Relaxed surfaces of Zn2GeO4 (R-3)

Miller indices refer to the conventional cell with roughly a = 14.3 Å, c = 9.5 Å. A slab's termination, or an adsorbate's site, needn't be the most stable one. Unless it was free, the lattice is the bulk crystal's, which may come from another functional.

A (10-10) slab (12 Ge, 48 O and 24 Zn atoms), relaxed in r2SCAN with the first 36 atoms held:
84
Lattice="9.5155 0 0 0 14.2488 0 0 0 22.3672" pbc="T T F"
Zn 5.541 5.923 8.438
O 7.26 6.838 8.402
O 0.657 6.875 8.425
O 7 12.123 8.423
O 4.088 12.161 8.403
Zn 2.374 5.938 8.483
Ge 8.724 5.878 8.471
O 3.964 7.046 8.469
O 0.792 11.999 8.55
O 0.792 2.328 8.686
O 4.088 2.374 8.899
O 7 2.376 8.856
Zn 8.718 2.894 9.638
Zn 2.37 2.863 9.673
Ge 5.552 2.914 9.696
O 3.951 9.48 9.839
O 5.564 4.653 9.906
O 8.736 4.827 9.872
O 2.392 4.769 10.039
O 7.123 9.422 10.006
O 0.78 9.596 9.972
Ge 0.792 11.335 10.182
Zn 3.974 11.386 10.205
Zn 7.141 11.355 10.24
O 2.255 11.874 10.979
O 8.859 11.873 11.022
O 5.552 11.921 11.193
O 5.552 2.25 11.329
O 2.38 7.203 11.409
Zn 0.802 8.326 11.44
Zn 3.97 8.311 11.395
Ge 7.135 8.371 11.408
O 2.255 2.088 11.475
O 8.859 2.126 11.455
O 5.687 7.374 11.453
O 8.599 7.411 11.476
O 6.614 1.752 5.908
O 3.849 1.978 6.02
Zn 8.077 0.764 6.118
O 0.3 1.964 6.092
Zn 5.08 0.536 6.169
O 5.503 12.906 6.162
Zn 0.735 3.676 6.85
Zn 7.042 3.32 6.98
Ge 3.954 3.252 7.132
O 9.149 13.88 7.117
O 5.345 4.322 7.151
O 8.607 4.623 7.163
O 2.515 4.286 7.252
O 2.511 9.264 7.306
O 8.697 9.847 7.312
Ge 0.852 0.94 7.425
O 5.409 9.848 7.494
Ge 5.529 11.771 7.487
Zn 8.694 11.786 7.527
O 2.411 0.28 7.585
Zn 2.396 12.723 7.911
Zn 0.756 8.988 8.031
Zn 7.266 8.901 8.12
Ge 3.913 8.877 8.194
Ge 2.43 5.371 11.685
Zn 5.588 5.262 11.847
Zn 8.593 5.348 11.758
Zn 3.948 1.526 11.968
O 3.935 13.97 12.298
Ge 0.815 2.478 12.392
Zn 7.165 2.464 12.351
O 0.934 4.401 12.385
Ge 5.493 13.309 12.454
O 7.163 4.403 12.567
O 3.833 4.985 12.572
O 3.83 9.962 12.626
O 7.253 9.625 12.716
O 0.999 9.926 12.728
Ge 2.391 10.995 12.747
O 6.712 0.369 12.758
Zn 8.818 10.928 12.898
Zn 5.61 10.573 13.028
O 0.842 1.342 13.715
Zn 1.27 13.713 13.708
O 6.05 12.285 13.784
Zn 7.791 13.489 13.753
O 2.499 12.269 13.86
O 9.25 12.497 13.967
